Relaxed structures from a DFT study of the aqueous equilibrium [LaF(H2O)8]²⁺ ⇌ [LaF(OH)(H2O)6]⁺ + H2O + H⁺

They can include metastable forms and fragments. Learned potentials proposed many of the starting structures.

A dissolved species with 12 outer waters (1 F, 33 H, 1 La and 17 O atoms, charge +1, singlet), relaxed in B3LYP-D4 in a continuum of water:
52
pbc="F F F"
La 1.103 -1.024 1.604
F 1.961 -2.873 2.662
O -0.44 0.528 0.046
O 1.975 0.935 2.686
O -1 -0.966 3.111
O 2.956 -0.77 -0.218
O -0.172 -2.552 -0.215
H 0.252 -2.611 -1.105
H -1.32 0.104 -0.057
H 2.88 1.24 2.525
H -1.384 -0.074 3.306
H 2.484 -0.343 -0.975
H -1.748 -1.537 2.818
H 3.213 -1.661 -0.558
H -1.04 -2.111 -0.364
H -0.583 1.49 0.225
O 1.241 0.197 -2.122
H 1.312 1.04 -2.641
H 0.565 0.362 -1.423
O 1.315 4.202 -1.221
H 0.621 3.9 -0.585
H 1.112 5.134 -1.393
O -1.92 1.539 3.678
H -2.587 1.832 3.039
H -1.118 2.088 3.48
O 0.355 2.865 3.023
H 1.066 2.116 2.914
H 0.745 3.555 3.578
O -1.154 -4.574 1.367
H -0.716 -3.971 0.72
H -1.496 -5.311 0.84
O 1.101 -2.442 -2.638
H 0.682 -2.706 -3.47
H 1.136 -1.45 -2.636
O 1.399 2.559 -3.439
H 1.341 3.195 -2.686
H 0.562 2.671 -3.942
O -2.927 -2.64 2.082
H -3.716 -2.94 2.558
H -2.393 -3.451 1.876
O -0.971 2.726 -4.914
H -1.156 3.603 -5.286
H -1.749 2.525 -4.371
O 3.402 -3.254 -1.359
H 2.591 -3.113 -1.9
H 3.174 -3.972 -0.748
O -0.551 3.205 0.539
H -0.226 3.202 1.482
H -1.416 3.642 0.556
O -2.587 -1.175 -0.192
H -3.278 -1.267 -0.863
H -2.901 -1.665 0.606

A dissolved species with 12 outer waters (1 F, 33 H, 1 La and 17 O atoms, charge +1, singlet), relaxed in B3LYP-D4 in a continuum of water:
52
pbc="F F F"
La 1.109 0.549 0.451
F 2.704 -1.132 0.818
O -1.354 1.438 0.257
O 1.95 2.752 0.882
O 0.194 0.329 2.897
O 1.762 0.754 -2.037
O -0.533 -1.301 -0.545
H -0.108 -2.085 -0.968
H -1.788 1.206 -0.591
H 2.331 2.982 1.741
H -0.318 1.134 3.158
H 1.062 1.143 -2.616
H -0.462 -0.403 2.767
H 2.004 -0.118 -2.44
H -1.129 -0.89 -1.211
H -1.59 2.365 0.489
O -1.663 3.981 1.204
H -0.871 4.394 0.767
H -2.403 4.593 1.077
O -0.569 4.348 -2.489
H -1.504 4.542 -2.32
H -0.121 4.47 -1.611
O -2.068 0.314 -2.165
H -2.918 0.191 -2.612
H -1.5 0.85 -2.775
O 0.152 -3.938 2.789
H -0.335 -4.766 2.583
H 0.88 -3.89 2.128
O -1.387 -1.764 2.116
H -1.186 -1.639 1.163
H -0.867 -2.566 2.374
O 2.144 -3.638 0.872
H 2.427 -2.678 0.888
H 2.954 -4.161 0.965
O 0.59 4.688 -0.056
H 1.188 3.935 0.332
H 1.055 5.524 0.095
O -0.283 1.868 -3.484
H -0.393 2.801 -3.15
H -0.205 1.933 -4.448
O -1.329 -6.261 2.282
H -0.816 -6.986 1.892
H -2.035 -6.091 1.638
O 2.478 -1.7 -2.992
H 2.32 -1.838 -3.938
H 1.915 -2.371 -2.535
O -1.066 2.675 3.571
H -1.328 3.18 2.765
H -1.885 2.563 4.076
O 0.904 -3.41 -1.516
H 0.516 -4.23 -1.856
H 1.377 -3.648 -0.676

A dissolved species with 12 outer waters (1 F, 39 H, 1 La and 20 O atoms, charge +1, singlet), relaxed in B3LYP-D4 in a continuum of water:
61
pbc="F F F"
La 1.326 -0.388 -0.172
F 3.532 0.187 0.429
O 1.746 1.99 -1.207
O -0.767 -2.077 0.273
O 2.37 -2.87 0.147
O 1.766 -1.31 -2.414
O 1.524 -1.064 2.367
O -0.895 0.211 -1.754
O -0.647 -2.411 -2.459
O -0.329 1.181 1.21
H 1.675 2.696 -0.519
H 1.158 2.234 -1.953
H -1.544 -1.56 0.589
H -0.948 -2.347 -0.656
H 2.275 -3.4 -0.659
H 1.827 -3.333 0.824
H 2.528 -1.905 -2.46
H 1.166 -1.925 2.648
H 1.573 -0.473 3.154
H -0.616 0.861 -2.442
H -0.974 -0.663 -2.201
H -0.884 -2.942 -3.25
H 0.316 -2.138 -2.544
H -0.711 1.927 0.678
H -1.088 0.608 1.417
O 0.166 2.036 -3.475
H 0.714 1.406 -4.021
H -0.283 2.634 -4.089
O -3.221 1.097 -0.762
H -2.427 0.715 -1.228
H -3.96 1.036 -1.386
O -2.832 0.769 3.916
H -3.627 1.323 3.957
H -2.847 0.373 3.016
O -2.816 -0.513 1.381
H -3.523 -1.151 1.564
H -3.145 0.045 0.63
O 1.766 0.82 4.325
H 0.92 1.342 4.303
H 1.978 0.671 5.258
O -1.336 -3.918 -4.708
H -2.102 -3.556 -5.18
H -1.594 -4.828 -4.49
O 1.716 3.719 0.922
H 2.276 3.13 1.496
H 0.83 3.681 1.314
O 3.335 2.027 2.31
H 3.447 1.311 1.632
H 2.856 1.606 3.055
O 0.512 -3.666 2.041
H 0.146 -4.527 2.291
H -0.14 -3.244 1.43
O -0.461 2.234 3.793
H -1.311 1.769 3.976
H -0.308 2.01 2.848
O 1.703 0.147 -4.567
H 1.738 -0.453 -3.743
H 1.282 -0.387 -5.257
O -1.524 3.204 -0.164
H -2.269 2.633 -0.458
H -1.037 3.414 -0.977

A dissolved species with 12 outer waters (1 F, 39 H, 1 La and 20 O atoms, charge +1, singlet), relaxed in B3LYP-D4 in a continuum of water:
61
pbc="F F F"
La 1.018 -0.229 0.244
F 3.014 0.558 1.34
O 1.409 2.202 -0.878
O -0.918 -2.13 0.329
O 2.486 -2.433 0.425
O 1.711 -0.961 -2.025
O 0.708 -1.205 2.76
O -0.969 0.326 -1.426
O -0.245 -2.779 -2.22
O -0.404 1.578 1.561
H 2.159 2.654 -0.424
H 1.702 2.004 -1.8
H -1.747 -1.61 0.44
H -0.857 -2.424 -0.618
H 2.42 -2.987 -0.367
H 2.493 -3.065 1.188
H 2.578 -1.39 -2.054
H 0.474 -2.157 2.781
H 1.564 -1.103 3.243
H -1.099 1.282 -1.573
H -1.136 -0.097 -2.293
H -0.849 -2.339 -2.848
H 0.533 -2.144 -2.179
H -1.209 1.889 1.081
H -0.781 1.153 2.361
O -4.401 4.101 1.454
H -4.273 4.163 2.415
H -5.342 3.89 1.348
O -3.037 -0.47 1.029
H -3.004 0.447 0.67
H -3.963 -0.746 0.955
O -0.534 2.349 -4.298
H 0.304 1.89 -4.036
H -1.167 1.631 -4.451
O -1.603 -0.904 -3.874
H -2.53 -0.864 -4.153
H -1.088 -0.753 -4.682
O 3.443 3.075 0.753
H 3.407 2.127 1.045
H 4.32 3.189 0.357
O -1.072 3.186 -1.709
H -0.952 3.015 -2.674
H -0.175 3.053 -1.33
O -0.312 -3.783 2.37
H -1.084 -4.014 2.907
H -0.654 -3.296 1.576
O -1.693 -0.032 3.493
H -2.249 -0.281 2.724
H -0.858 -0.537 3.367
O -2.773 2.207 0.269
H -2.352 2.626 -0.512
H -3.345 2.89 0.689
O 2.395 -4.178 2.52
H 1.411 -4.218 2.54
H 2.683 -5.071 2.279
O 1.779 1.213 -3.395
H 1.78 0.301 -2.919
H 2.585 1.248 -3.93
O 3.202 -0.585 3.694
H 3.829 -1.323 3.651
H 3.266 -0.137 2.811

A dissolved species (1 F, 14 H, 1 La and 7 O atoms, charge +2, singlet), relaxed in B3LYP-D4 in a continuum of water:
23
pbc="F F F"
La -0.385 -0.233 0.121
F -2.42 -1.253 0.376
O 2.268 -0.667 0.089
O -1.073 1.072 2.331
O 0.129 0.045 -2.456
O 0.252 -1.803 2.157
O -2.067 1.605 -0.776
O 0.958 2.089 0.131
O 0.13 -2.641 -0.942
H 2.547 -1.442 -0.423
H 2.813 0.065 -0.241
H -0.35 1.33 2.925
H -1.583 1.885 2.186
H 1.02 -0.193 -2.757
H -0.04 0.926 -2.827
H 1.191 -1.815 2.401
H -0.227 -1.669 2.991
H -2.871 1.294 -1.222
H -1.714 2.307 -1.345
H 1.396 2.33 -0.701
H 0.443 2.872 0.38
H -0.097 -2.718 -1.882
H -0.32 -3.387 -0.514

A dissolved species (1 F, 12 H, 1 La and 6 O atoms, charge +2, singlet), relaxed in B3LYP-D4 in a continuum of water:
20
pbc="F F F"
La -0.371 -0.204 -0.53
F -1.016 -1.237 -2.449
O -0.189 2.389 -0.879
O -2.81 0.774 -0.333
O 0.884 -2.487 -0.121
O 1.383 0.209 1.455
O 1.883 0.301 -1.785
O -1.471 -1.328 1.567
H 1.676 -2.433 0.439
H -1.852 -0.756 2.252
H 2.517 -0.431 -1.863
H 0.699 2.78 -0.897
H 2.038 0.919 1.365
H -2.92 1.735 -0.256
H -0.71 2.961 -0.292
H -0.929 -1.977 2.044
H -3.393 0.393 0.342
H 1.013 0.317 2.345
H 1.159 -2.99 -0.904
H 2.409 1.065 -1.499

A dissolved species (1 F, 10 H, 1 La and 5 O atoms, charge +2, singlet), relaxed in B3LYP-D4 in a continuum of water:
17
pbc="F F F"
La -0.194 -0.367 -0.18
F -1.208 -2.086 -1.23
O -0.777 2.17 -0.446
O 0.322 -1.566 2.085
O 2.387 -0.647 -0.038
O -2.433 0.089 1.101
O 0.571 0.305 -2.596
H -0.521 2.587 -1.285
H -1.703 2.425 -0.307
H -0.274 -1.394 2.831
H 1.219 -1.507 2.453
H 2.951 -0.151 -0.652
H 2.841 -0.616 0.819
H -2.874 -0.669 1.516
H -2.427 0.783 1.78
H 0.929 -0.401 -3.159
H 1.191 1.046 -2.691

A dissolved species (1 F, 8 H, 1 La and 4 O atoms, charge +2, singlet), relaxed in B3LYP-D4 in a continuum of water:
14
pbc="F F F"
La 0.493 -0.479 -0.651
F 1.724 -1.526 -2.21
O 2.021 0.905 0.93
O -2.063 -0.77 -0.92
O -0.242 1.916 -1.329
O 0.038 -1.865 1.48
H 1.634 1.289 1.734
H 2.553 1.616 0.536
H -2.644 -0.249 -0.343
H -2.428 -1.669 -0.909
H -1.078 2.007 -1.814
H -0.279 2.583 -0.624
H -0.522 -1.49 2.179
H 0.793 -2.268 1.941

A dissolved species (1 F, 14 H, 1 La and 7 O atoms, charge +2, singlet), relaxed in B3LYP-D4 in a continuum of water:
23
pbc="F F F"
La -0.431 0.154 0.165
F -2.304 0.58 1.411
O 2.187 -0.382 0.214
O 0.572 0.914 -2.221
O -0.173 2.785 0.059
O -0.445 -1.956 1.763
O 0.619 1.017 2.469
O -0.387 -2.017 -1.351
O -2.364 0.452 -1.629
H -3.243 0.101 -1.417
H 2.549 -0.858 0.978
H 2.555 -0.832 -0.563
H 1.427 1.373 -2.186
H 0.712 0.171 -2.829
H 0.212 3.171 -0.743
H 0.298 3.2 0.799
H 0.199 -2.655 1.566
H -0.333 -1.766 2.708
H 0.117 0.809 3.273
H 1.527 0.732 2.658
H -1.252 -2.405 -1.559
H 0.149 -2.758 -1.026
H -2.189 0.171 -2.541

A dissolved species (1 F, 16 H, 1 La and 8 O atoms, charge +2, singlet), relaxed in B3LYP-D4 in a continuum of water:
26
pbc="F F F"
La 0.286 0.067 0.168
F 2.594 0.459 0.24
O -1.465 -1.934 -0.345
O 0.074 2.544 1.117
O 1.235 -2.345 0.858
O 0.773 0.019 2.799
O -1.589 1.07 -1.426
O 0.908 -1.202 -2.097
O 1.343 1.929 -1.564
O -1.982 0.278 1.668
H 2.198 1.646 -1.178
H -2.361 -1.637 -0.568
H -1.192 -2.487 -1.094
H -0.547 2.645 1.856
H -0.185 3.222 0.473
H 1.237 -2.982 0.125
H 2.148 -2.341 1.186
H 1.476 -0.581 3.093
H -0.006 -0.232 3.32
H -1.269 1.631 -2.15
H -2.195 0.437 -1.842
H 1.827 -1.073 -2.38
H 0.372 -0.93 -2.859
H 1.373 1.64 -2.49
H -2.688 0.741 1.19
H -2.365 -0.584 1.898

A dissolved species (1 F, 10 H, 1 La and 5 O atoms, charge +2, singlet), relaxed in B3LYP-D4 in a continuum of water:
17
pbc="F F F"
La 0.035 -0.516 -0.489
F -0.237 -2.038 -2.138
O -0.689 1.983 -0.26
O -0.666 -1.241 1.917
O 1.827 0.777 -1.89
O -2.601 -0.46 -0.542
O 2.244 -1.071 0.777
H 2.35 1.469 -1.453
H -1.422 2.233 0.324
H -3.058 0.077 0.126
H -1.56 -1.005 2.211
H 2.296 -0.921 1.735
H -3.059 -1.315 -0.54
H 1.551 1.161 -2.738
H 3.082 -0.741 0.416
H -0.007 2.661 -0.129
H -0.085 -1.053 2.672

A dissolved species (1 F, 14 H, 1 La and 7 O atoms, charge +2, singlet), relaxed in B3LYP-D4 in a continuum of water:
23
pbc="F F F"
La -0.491 0.214 0.163
F -2.39 0.658 1.366
O 2.102 -0.381 0.327
O 0.645 0.694 -2.241
O 0.109 2.763 -0.067
O -0.501 -1.883 1.784
O 0.463 1.074 2.51
O -0.512 -2.007 -1.299
O -2.362 0.584 -1.666
H -3.264 0.281 -1.473
H 2.396 -1.029 0.986
H 2.527 -0.651 -0.503
H 1.513 1.128 -2.23
H 0.774 -0.114 -2.762
H 0.607 3.057 -0.846
H 0.542 3.185 0.692
H 0.012 -2.652 1.489
H -0.206 -1.714 2.693
H -0.041 0.843 3.306
H 1.379 0.825 2.71
H -1.324 -2.536 -1.245
H 0.207 -2.633 -1.119
H -2.183 0.294 -2.575

A dissolved species (1 F, 14 H, 1 La and 7 O atoms, charge +2, singlet), relaxed in B3LYP-D4 in a continuum of water:
23
pbc="F F F"
La 0.232 0.275 0.138
F 1.589 2.076 0.553
O -2.141 1.035 -0.763
O -1.487 -1.505 1.171
O -1.064 1.402 2.185
O 0.547 1.316 -2.294
O 1.362 -0.802 2.264
O 2.53 -0.854 -0.595
O -0.213 -1.699 -1.627
H -2.211 1.157 -1.724
H -2.895 0.473 -0.522
H -2.013 -2 0.524
H -2.129 -1.17 1.817
H -1.883 1.857 1.929
H -0.554 2.065 2.677
H 1.359 1.825 -2.447
H 0.503 0.683 -3.028
H 0.751 -1.053 2.975
H 2.053 -0.277 2.699
H 3.287 -0.663 -0.018
H 2.832 -0.624 -1.488
H 0.525 -1.925 -2.215
H -0.979 -1.594 -2.212

A dissolved species (1 F, 16 H, 1 La and 8 O atoms, charge +2, singlet), relaxed in B3LYP-D4 in a continuum of water:
26
pbc="F F F"
La -0.095 -0.062 0.053
F -1.368 -1.354 1.544
O 0.98 2.38 0.367
O 0.867 -2.541 -0.155
O -1.461 1.73 -1.352
O 2.536 -0.044 -0.49
O -1.696 1.357 1.696
O 0.347 -0.434 -2.565
O 1.287 -0.075 2.339
O -2.201 -1.371 -1.017
H 0.345 3.092 0.193
H 1.321 2.558 1.257
H 1.158 -2.794 -1.046
H 0.258 -3.244 0.12
H -1.726 1.451 -2.242
H -2.279 2.031 -0.926
H 3.007 0.737 -0.161
H 3.051 -0.804 -0.175
H -1.946 0.603 2.259
H -1.284 2.002 2.292
H 1.259 -0.694 -2.767
H -0.21 -1.107 -2.987
H 1.014 -0.72 3.01
H 2.242 -0.21 2.231
H -2.479 -1.662 -0.128
H -2.93 -0.825 -1.35

A dissolved species (1 F, 12 H, 1 La and 6 O atoms, charge +2, singlet), relaxed in B3LYP-D4 in a continuum of water:
20
pbc="F F F"
La 0.614 -0.325 -0.239
F 2.456 -1.251 -1.206
O -0.325 -0.148 -2.706
O -1.549 0.753 0.901
O 0.641 -1.857 1.897
O -1.219 -2.164 -0.563
O 1.884 0.96 1.693
O 0.895 2.177 -0.948
H -1.224 0.2 -2.82
H 0.218 0.336 -3.348
H -2.425 0.433 0.632
H -1.631 1.719 0.938
H 0.306 -2.761 1.785
H 0.189 -1.515 2.685
H -1.834 -2.08 -1.309
H -1.764 -2.426 0.196
H 1.79 1.924 1.742
H 1.757 0.644 2.601
H 0.314 2.502 -1.654
H 0.905 2.878 -0.277

A dissolved species (1 F, 16 H, 1 La and 8 O atoms, charge +2, singlet), relaxed in B3LYP-D4 in a continuum of water:
26
pbc="F F F"
La -0.018 -0.032 0.017
F -0.937 -1.724 1.383
O 0.921 2.36 0.748
O 0.944 -2.578 -0.262
O -1.301 1.889 -1.325
O 2.591 0.082 -0.54
O -1.862 1.081 1.59
O 0.395 -0.351 -2.598
O 1.318 -0.227 2.33
O -2.177 -1.181 -1.044
H 0.37 3.124 0.516
H 1.121 2.467 1.691
H 0.71 -3.037 -1.084
H 0.245 -2.819 0.381
H -1.492 1.686 -2.254
H -2.151 2.16 -0.945
H 3.105 0.709 -0.007
H 3.052 -0.766 -0.448
H -2.114 0.519 2.339
H -1.62 1.934 1.983
H 1.275 -0.684 -2.835
H -0.23 -0.949 -3.039
H 2.279 -0.336 2.257
H 0.998 -1.044 2.747
H -2.513 -1.677 -0.278
H -2.908 -0.606 -1.322

A dissolved species (1 F, 14 H, 1 La and 7 O atoms, charge +2, singlet), relaxed in B3LYP-D4 in a continuum of water:
23
pbc="F F F"
La 0.3 0.175 -0.159
F 1.527 1.777 -1.249
O -0.447 -0.636 2.273
O -0.484 2.42 1.039
O -0.525 -0.174 -2.667
O 2.298 0.483 1.569
O -2.36 0.306 -0.128
O -0.658 -2.32 -0.37
O 2.184 -1.43 -1.084
H -0.921 -2.584 -1.266
H 1.884 -2.192 -1.604
H -0.953 2.309 1.881
H -0.121 0.399 -3.338
H -2.745 1.187 -0.257
H 2.065 0.9 2.414
H -1.403 -0.62 2.438
H -0.05 -0.2 3.044
H -2.817 -0.266 -0.765
H 3.052 0.993 1.235
H 0.198 3.088 1.214
H -1.482 -0.08 -2.797
H 2.893 -1.027 -1.61
H -1.433 -2.507 0.184

A dissolved species (1 F, 16 H, 1 La and 8 O atoms, charge +2, singlet), relaxed in B3LYP-D4 in a continuum of water:
26
pbc="F F F"
La 0.07 -0.087 0.028
F 1.503 -1.746 0.873
O 1.079 -1.881 -1.755
O -1.673 -0.416 -1.968
O -2.388 0.648 0.79
O 0.818 1.333 -2.109
O 2.586 0.783 0.324
O -1.41 -2.222 0.669
O -0.035 2.54 0.533
O 0.101 0.304 2.677
H 1.621 -2.233 -1.023
H 1.711 -1.526 -2.399
H -1.587 -1.233 -2.482
H -2.602 -0.385 -1.69
H -2.852 0.023 1.369
H -2.439 1.503 1.245
H 1.778 1.443 -2.191
H 0.525 0.997 -2.97
H 2.992 0.087 0.867
H 2.729 1.609 0.812
H -0.861 -3.016 0.763
H -2.09 -2.461 0.019
H 0.505 3.079 -0.065
H 0.243 2.797 1.427
H -0.771 0.495 3.057
H 0.447 -0.436 3.199

A dissolved species (1 F, 12 H, 1 La and 6 O atoms, charge +2, singlet), relaxed in B3LYP-D4 in a continuum of water:
20
pbc="F F F"
La 0.203 0.187 0.645
F 0.497 0.755 2.834
O 2.83 0.27 0.569
O -2.069 -0.327 -0.598
O 0.857 -1.842 -0.936
O 0.745 1.46 -1.604
O -0.815 -1.95 1.775
O -1.164 2.435 0.661
H -1.625 2.654 1.487
H 3.262 0.105 -0.284
H 3.312 -0.276 1.211
H -2.221 -1.246 -0.872
H -2.265 0.208 -1.384
H 1.73 -1.801 -1.358
H 0.236 -2.027 -1.659
H 0.282 2.295 -1.78
H 0.691 0.957 -2.432
H -1.383 -1.831 2.552
H -1.281 -2.589 1.212
H -1.823 2.563 -0.04

A dissolved species (1 F, 10 H, 1 La and 5 O atoms, charge +2, singlet), relaxed in B3LYP-D4 in a continuum of water:
17
pbc="F F F"
La 0.775 -0.257 -0.363
F 1.702 -0.929 -2.317
O 1.089 -1.98 1.574
O -1.159 0.672 1.192
O 1.922 1.838 0.686
O -0.712 1.307 -1.864
O -1.114 -2.02 -0.756
H -1.974 -1.845 -0.342
H 0.379 -2.626 1.721
H -0.308 1.625 -2.687
H -1.578 0.047 1.804
H 2.62 2.305 0.199
H 1.355 2.533 1.057
H -1.316 -2.254 -1.677
H -1.895 1.146 0.772
H -1.114 2.092 -1.457
H 1.328 -1.655 2.457

A dissolved species (1 F, 12 H, 1 La and 6 O atoms, charge +2, singlet), relaxed in B3LYP-D4 in a continuum of water:
20
pbc="F F F"
La -0.377 -0.194 -0.522
F -1.022 -1.237 -2.436
O -0.203 2.399 -0.888
O -2.81 0.8 -0.319
O 0.886 -2.476 -0.109
O 1.389 0.22 1.446
O 1.885 0.303 -1.775
O -1.479 -1.331 1.566
H 1.669 -2.416 0.461
H -1.891 -0.769 2.241
H 2.465 -0.46 -1.926
H 0.681 2.789 -0.976
H 2.124 0.831 1.278
H -2.914 1.729 -0.058
H -0.682 2.982 -0.278
H -0.942 -1.974 2.056
H -3.448 0.309 0.223
H 1.03 0.487 2.308
H 1.176 -2.981 -0.886
H 2.461 0.991 -1.406

A dissolved species (1 F, 10 H, 1 La and 5 O atoms, charge +2, singlet), relaxed in B3LYP-D4 in a continuum of water:
17
pbc="F F F"
La -0.193 -0.354 -0.188
F -1.18 -2.07 -1.266
O -0.813 2.171 -0.451
O 0.294 -1.559 2.082
O 2.384 -0.668 -0.012
O -2.435 0.074 1.101
O 0.597 0.331 -2.594
H -0.512 2.607 -1.264
H -1.749 2.413 -0.362
H -0.285 -1.353 2.833
H 1.196 -1.539 2.438
H 2.973 -0.209 -0.632
H 2.831 -0.634 0.849
H -2.852 -0.69 1.529
H -2.436 0.775 1.772
H 0.964 -0.372 -3.153
H 1.214 1.076 -2.681

A dissolved species with 12 outer waters (1 F, 38 H, 1 La and 19 O atoms, charge +2, singlet), relaxed in B3LYP-D4 in a continuum of water:
59
pbc="F F F"
La -1.195 -1.349 1.952
F -2.298 -3.338 2.213
O 1.096 -2.547 1.758
O -2.78 -0.335 3.792
O 0.503 -0.042 -1.523
O 0.218 -0.678 4.046
O -2.815 0.224 0.518
O 0.304 0.706 1.044
O -0.967 -2.103 -0.555
H 1.496 -2.723 0.869
H 1.806 -2.126 2.292
H -2.317 0.461 4.137
H -3.615 -0.007 3.381
H 1.481 -0.186 -1.526
H 0.277 0.443 -2.351
H 1.191 -0.684 3.899
H -0.04 0.238 4.29
H -3.034 -0.201 -0.353
H -2.397 1.073 0.304
H 0.284 0.593 0.059
H -0.168 1.544 1.254
H -0.387 -1.422 -0.979
H -1.836 -1.966 -0.993
O -2.561 -0.098 -4.124
H -1.677 0.343 -4.098
H -2.488 -0.769 -4.82
O 2.26 -3.004 -0.674
H 1.541 -3.164 -1.304
H 2.634 -2.129 -0.935
O 2.142 0.4 -5.257
H 2.073 -0.541 -5.49
H 2.299 0.851 -6.103
O -0.125 1.183 -3.896
H -0.173 2.152 -3.908
H 0.654 0.947 -4.456
O 4.275 0.671 -3.445
H 4.476 1.616 -3.361
H 3.548 0.624 -4.107
O -1.067 2.936 1.935
H -0.656 3.806 1.807
H -1.975 3.035 1.604
O -1.048 1.741 4.433
H -1.037 2.282 3.609
H -1.044 2.367 5.172
O -3.289 -1.164 -1.745
H -3.044 -0.782 -2.63
H -4.162 -1.569 -1.855
O 3.181 -0.478 -1.213
H 3.647 -0.023 -1.956
H 3.292 0.065 -0.401
O 3.019 0.803 1.255
H 3.35 1.7 1.411
H 2.03 0.879 1.222
O -4.933 0.455 2.266
H -5.232 1.372 2.357
H -4.274 0.466 1.533
O 2.836 -1.008 3.272
H 3.081 -0.316 2.61
H 3.639 -1.223 3.769

A dissolved species with 12 outer waters (1 F, 38 H, 1 La and 19 O atoms, charge +2, singlet), relaxed in B3LYP-D4 in a continuum of water:
59
pbc="F F F"
La -0.301 0.12 0.395
F -2.472 -0.859 0.638
O 2.354 -0.147 0.265
O -0.966 1.28 2.639
O 0.049 0.196 -2.225
O 0.325 -1.434 2.479
O -2.018 1.917 -0.632
O 0.752 2.533 0.61
O -0.081 -2.394 -0.541
H 2.555 -1.019 -0.149
H 2.8 0.507 -0.324
H -1.446 0.713 3.279
H -1.455 2.119 2.513
H 0.911 -0.086 -2.614
H -0.148 1.092 -2.587
H 1.235 -1.189 2.779
H -0.286 -1.229 3.224
H -2.864 1.476 -0.886
H -1.636 2.307 -1.451
H 1.119 2.961 -0.199
H 0.051 3.133 0.934
H -0.7 -2.454 -1.308
H -0.357 -3.061 0.129
O -3.034 -2.606 2.521
H -2.32 -3.257 2.364
H -2.905 -1.96 1.78
O 2.487 -0.66 -3.153
H 2.608 -1.448 -2.568
H 2.627 -0.961 -4.063
O -1.756 3.626 1.462
H -2.289 4.432 1.513
H -2.053 3.136 0.657
O 2.527 -2.492 -1.159
H 2.976 -3.334 -0.995
H 1.563 -2.631 -0.965
O 2.848 -0.512 2.936
H 2.85 -0.312 1.969
H 3.554 -1.163 3.064
O -0.605 -3.869 1.718
H -0.104 -4.664 1.951
H -0.12 -3.107 2.12
O -1.783 -0.854 4.178
H -2.333 -1.534 3.706
H -1.866 -1.036 5.125
O -1.651 -1.919 -2.727
H -1.112 -1.093 -2.713
H -1.427 -2.355 -3.563
O 1.803 3.53 -1.728
H 2.501 2.832 -1.824
H 2.258 4.384 -1.768
O 3.489 1.42 -1.728
H 3.255 0.714 -2.379
H 4.451 1.526 -1.778
O -4.167 0.27 -1.01
H -4.982 0.528 -0.553
H -3.649 -0.257 -0.349
O -0.564 2.786 -2.809
H -0.794 3.165 -3.67
H 0.293 3.196 -2.532

A dissolved species with 12 outer waters (1 F, 36 H, 1 La and 18 O atoms, charge +2, singlet), relaxed in B3LYP-D4 in a continuum of water:
56
pbc="F F F"
La -1.445 0.199 -1.979
F -2.581 -0.67 -3.763
O -1.182 2.556 -3.14
O -3.028 1.749 -0.565
O -0.2 -2.044 -1.412
O -0.203 0.84 0.309
O 1.051 0.353 -2.737
O -2.986 -1.283 -0.41
H -0.584 -2.44 -0.602
H -3.605 -0.781 0.141
H 1.626 -0.148 -2.119
H -0.229 2.782 -3.195
H 0.524 0.284 0.627
H -2.733 2.685 -0.653
H -1.543 3.239 -2.531
H -2.431 -1.799 0.217
H -2.901 1.528 0.384
H -0.868 0.887 1.044
H 0.72 -1.811 -1.159
H 1.382 1.282 -2.729
O 1.838 0.435 2.898
H 0.982 0.873 3.027
H 1.613 -0.474 2.587
O 1.348 -2.035 1.738
H 1.756 -1.835 0.86
H 1.88 -2.751 2.117
O 2.349 -1.145 -0.709
H 2.679 -0.309 -0.287
H 3.144 -1.646 -1.013
O -2.253 1.066 2.032
H -2.217 1.736 2.73
H -2.456 0.203 2.483
O 3.104 1.148 0.548
H 2.648 1.008 1.414
H 2.638 1.892 0.136
O 4.48 -2.643 -1.577
H 4.826 -2.35 -2.435
H 5.247 -2.611 -0.983
O -1.243 -2.73 1.174
H -0.314 -2.525 1.446
H -1.364 -3.706 1.272
O -1.732 -5.412 1.431
H -1.494 -5.772 2.301
H -1.251 -5.969 0.798
O -1.854 4.194 -1.014
H -0.962 4.101 -0.602
H -2.13 5.114 -0.891
O 0.62 3.411 -0.117
H 0.367 2.482 0.117
H 1.067 3.775 0.662
O 1.534 3.031 -2.659
H 2.269 3.57 -2.987
H 1.373 3.296 -1.722
O -2.732 -1.377 3.075
H -2.357 -1.52 3.958
H -2.185 -1.931 2.467

A dissolved species with 12 outer waters (1 F, 36 H, 1 La and 18 O atoms, charge +2, singlet), relaxed in B3LYP-D4 in a continuum of water:
56
pbc="F F F"
La -0.937 0.147 -0.603
F -1.42 -0.194 -2.859
O 0.238 2.441 -0.829
O -2.803 1.991 -0.722
O -0.892 -2.473 -0.631
O 0.408 -0.365 1.613
O 1.53 -0.14 -1.406
O -2.807 -0.671 1.007
H -0.641 -2.961 0.184
H -3.479 -0.002 1.262
H 1.971 -1.02 -1.437
H 1.179 2.498 -0.556
H -0.208 -0.757 2.274
H -2.449 2.896 -0.556
H -0.236 3.254 -0.544
H -2.463 -1.073 1.836
H -3.509 1.86 -0.053
H 1.077 -1.079 1.438
H -0.453 -2.944 -1.377
H 2.149 0.48 -0.962
O -4.622 1.397 1.326
H -5.563 1.231 1.159
H -4.599 1.97 2.11
O 1.999 1.682 2.499
H 2.538 1.376 3.243
H 1.397 0.928 2.281
O -1.549 4.413 -0.24
H -1.641 4.803 0.642
H -1.667 5.156 -0.884
O -0.057 -3.717 1.739
H 0.011 -4.678 1.836
H 0.867 -3.374 1.7
O 2.247 -2.346 1.233
H 2.406 -2.516 0.276
H 3.051 -1.876 1.557
O 2.834 1.917 -0.064
H 3.668 2.384 -0.22
H 2.707 1.876 0.917
O -0.359 -1.807 -4.587
H -0.804 -1.167 -3.964
H -1.051 -2.089 -5.205
O 4.383 -0.76 1.945
H 4.716 -0.812 2.854
H 3.986 0.125 1.88
O -1.423 -1.807 3.093
H -1.549 -1.903 4.049
H -1.002 -2.64 2.771
O 0.393 -3.631 -2.773
H 0.217 -4.541 -3.053
H 0.112 -3.039 -3.525
O 2.561 -2.684 -1.48
H 1.854 -3.136 -2.007
H 3.401 -2.876 -1.921
O -1.857 6.36 -2.128
H -1.168 7.043 -2.088
H -2.69 6.853 -2.052
